Relaxed point defects in CaZrN2 (R-3m)

Each is one defect in a periodic cell, named by the atoms that it adds and removes. Nearby atoms may have rearranged, and its site needn't be the most stable one. Unless it was free, the lattice is the bulk crystal's, which may come from another functional.

One N vacancy (Ca18N35Zr18), relaxed in r2SCAN:
71
Lattice="-3.3104 -7.645 5.596 -4.9655 6.6893 -11.1921 -1.6552 4.7781 -22.3842" pbc="T T T"
Ca -8.265 6.692 -27.995
Ca -6.617 9.519 -27.948
N -8.287 4.773 -26.363
N -6.618 7.654 -26.391
Zr -8.182 2.809 -25.25
Zr -6.637 5.729 -25.177
Zr -4.962 8.595 -25.177
N -6.625 3.817 -23.98
N -4.965 6.688 -23.976
Ca -6.626 1.912 -22.394
Ca -8.243 4.8 -22.352
Ca -4.971 4.786 -22.399
Ca -6.617 7.646 -22.38
N -6.615 0.002 -20.79
N -8.27 2.875 -20.791
N -4.946 2.877 -20.793
N -6.624 5.731 -20.794
N -3.296 5.728 -20.765
Zr -3.401 3.763 -19.656
Zr -4.977 0.923 -19.581
Zr -6.654 3.825 -19.575
Zr -4.945 6.671 -19.578
N -4.965 -0.948 -18.378
N -6.63 1.908 -18.38
N -3.311 1.92 -18.384
N -4.959 4.775 -18.384
Ca -4.963 -2.863 -16.771
Ca -6.634 0.006 -16.802
Ca -4.959 2.874 -16.797
Ca -3.343 5.755 -16.754
N -4.961 0.938 -15.198
N -8.278 0.965 -15.194
N -6.622 3.822 -15.194
N -3.304 3.824 -15.196
N -4.959 6.688 -15.196
Zr -4.965 -0.846 -14.058
Zr -6.64 1.938 -13.985
Zr -3.29 1.937 -13.978
Zr -4.957 4.784 -13.982
N -6.611 -0.01 -12.793
N -3.318 -0.005 -12.791
N -4.963 2.873 -12.785
N -1.664 2.861 -12.782
Ca -4.965 0.949 -11.195
Ca -8.274 0.957 -11.187
Ca -6.616 3.809 -11.203
Ca -3.311 3.812 -11.205
N -4.964 -0.957 -9.598
N -6.62 1.912 -9.598
N -3.303 1.91 -9.595
N -4.964 4.8 -9.571
Zr -4.968 -2.856 -8.397
Zr -6.617 0.007 -8.389
Zr -3.309 0.01 -8.396
Zr -1.643 2.826 -8.386
Zr -4.964 2.877 -8.389
N -6.62 -1.912 -7.186
N -3.307 -1.917 -7.185
N -4.966 0.956 -7.186
N -1.657 0.961 -7.188
N -3.307 3.835 -7.194
Ca -3.312 -3.824 -5.597
Ca -1.656 -0.955 -5.594
Ca -4.955 -0.946 -5.612
Ca -3.306 1.908 -5.591
N -4.979 -2.85 -4.005
N -3.302 -0.001 -4.003
Zr -3.282 -1.897 -2.795
Zr -1.662 0.952 -2.799
N -3.297 -3.83 -1.592
N -1.661 -0.956 -1.591
